Relaxed crystal structures

LaCrSe3 (Pnma), relaxed in r2SCAN:
{"group": "Pnma", "cell": {"a": 8.256, "b": 3.997, "c": 13.824}, "sites": [["La", "4c", 0.409, 0.25, 0.8283], ["Cr", "4c", 0.1606, 0.25, 0.0518], ["Se", "4c", 0.3069, 0.25, 0.2119], ["Se", "4c", 0.1604, 0.25, 0.4946], ["Se", "4c", 0.0129, 0.25, 0.8934]]}

La2MnCrO6 (P-1), relaxed in r2SCAN:
{"group": "P-1", "cell": {"a": 5.595, "b": 5.599, "c": 7.641, "alpha": 89.53, "beta": 89.59, "gamma": 86.28}, "sites": [["La", "2i", 0.0034, 0.531, 0.2506], ["La", "2i", 0.4918, 0.028, 0.2497], ["Mn", "1a", 0, 0, 0], ["Mn", "1h", 0.5, 0.5, 0.5], ["Cr", "1b", 0, 0, 0.5], ["Cr", "1e", 0.5, 0.5, 0], ["O", "2i", 0.0729, 0.0109, 0.7539], ["O", "2i", 0.2103, 0.266, 0.4616], ["O", "2i", 0.232, 0.2923, 0.0377], ["O", "2i", 0.2774, 0.7862, 0.0387], ["O", "2i", 0.282, 0.774, 0.4601], ["O", "2i", 0.4288, 0.515, 0.746]]}

La2Cr2O3Se2 (I4/mmm), relaxed in r2SCAN:
{"group": "I4/mmm", "cell": {"a": 4.07, "c": 19.036}, "sites": [["La", "4e", 0, 0, 0.3146], ["Cr", "4c", 0, 0.5, 0], ["Se", "4e", 0, 0, 0.0965], ["O", "4d", 0, 0.5, 0.25], ["O", "2b", 0, 0, 0.5]]}

LaCrOSe2 (Pnma), relaxed in r2SCAN:
{"group": "Pnma", "cell": {"a": 8.689, "b": 3.854, "c": 11.658}, "sites": [["La", "4c", 0.5482, 0.25, 0.1405], ["Cr", "4c", 0.1766, 0.25, 0.0263], ["Se", "4c", 0.9054, 0.25, 0.1038], ["Se", "4c", 0.7527, 0.25, 0.8315], ["O", "4c", 0.3876, 0.25, 0.9653]]}

LaCrOTe2 (Pnma), relaxed in r2SCAN:
{"group": "Pnma", "cell": {"a": 9.136, "b": 4.076, "c": 12.44}, "sites": [["La", "4c", 0.5493, 0.25, 0.1253], ["Cr", "4c", 0.1882, 0.25, 0.0224], ["Te", "4c", 0.9114, 0.25, 0.1078], ["Te", "4c", 0.7465, 0.25, 0.8311], ["O", "4c", 0.3939, 0.25, 0.9661]]}

LaCrSe3 (Cmcm), relaxed in r2SCAN:
{"group": "Cmcm", "cell": {"a": 3.969, "b": 12.135, "c": 9.587}, "sites": [["La", "4c", 0, 0.7546, 0.25], ["Cr", "4a", 0, 0, 0], ["Se", "4c", 0, 0.0693, 0.25], ["Se", "8f", 0, 0.3659, 0.0437]]}

LaCrS3 (Cmcm), relaxed in r2SCAN:
{"group": "Cmcm", "cell": {"a": 3.794, "b": 11.658, "c": 9.105}, "sites": [["La", "4c", 0, 0.7518, 0.25], ["Cr", "4a", 0, 0, 0], ["S", "4c", 0, 0.067, 0.25], ["S", "8f", 0, 0.3683, 0.045]]}

LaCrS3 (Pnma), relaxed in r2SCAN:
{"group": "Pnma", "cell": {"a": 6.92, "b": 9.294, "c": 6.391}, "sites": [["La", "4c", 0.0913, 0.25, 0.9679], ["Cr", "4b", 0, 0, 0.5], ["S", "4c", 0.4863, 0.25, 0.0969], ["S", "8d", 0.3063, 0.0459, 0.6867]]}

LaCrSe3 (Pnma), relaxed in r2SCAN:
{"group": "Pnma", "cell": {"a": 7.325, "b": 9.724, "c": 6.632}, "sites": [["La", "4c", 0.1016, 0.25, 0.958], ["Cr", "4b", 0, 0, 0.5], ["Se", "4c", 0.4831, 0.25, 0.108], ["Se", "8d", 0.3106, 0.0479, 0.6782]]}

La2CrVO6 (P21/c), relaxed in HSE06:
{"group": "P2_1/c", "cell": {"a": 7.844, "b": 5.51, "c": 5.497, "beta": 90.01}, "sites": [["La", "4e", 0.2528, 0.995, 0.0316], ["V", "2c", 0, 0, 0.5], ["Cr", "2d", 0.5, 0, 0.5], ["O", "4e", 0.2537, 0.0726, 0.4868], ["O", "4e", 0.0399, 0.7195, 0.283], ["O", "4e", 0.4611, 0.7168, 0.2836]]}

LaCrO4 (P21/c), relaxed in r2SCAN:
{"group": "P2_1/n", "cell": {"a": 7.069, "b": 7.224, "c": 6.684, "beta": 105.31}, "sites": [["La", "4e", 0.2818, 0.1566, 0.1022], ["Cr", "4e", 0.3038, 0.1658, 0.6138], ["O", "4e", 0.2456, 0.9996, 0.4266], ["O", "4e", 0.3917, 0.3389, 0.4922], ["O", "4e", 0.4854, 0.1144, 0.8274], ["O", "4e", 0.1211, 0.2106, 0.7258]]}
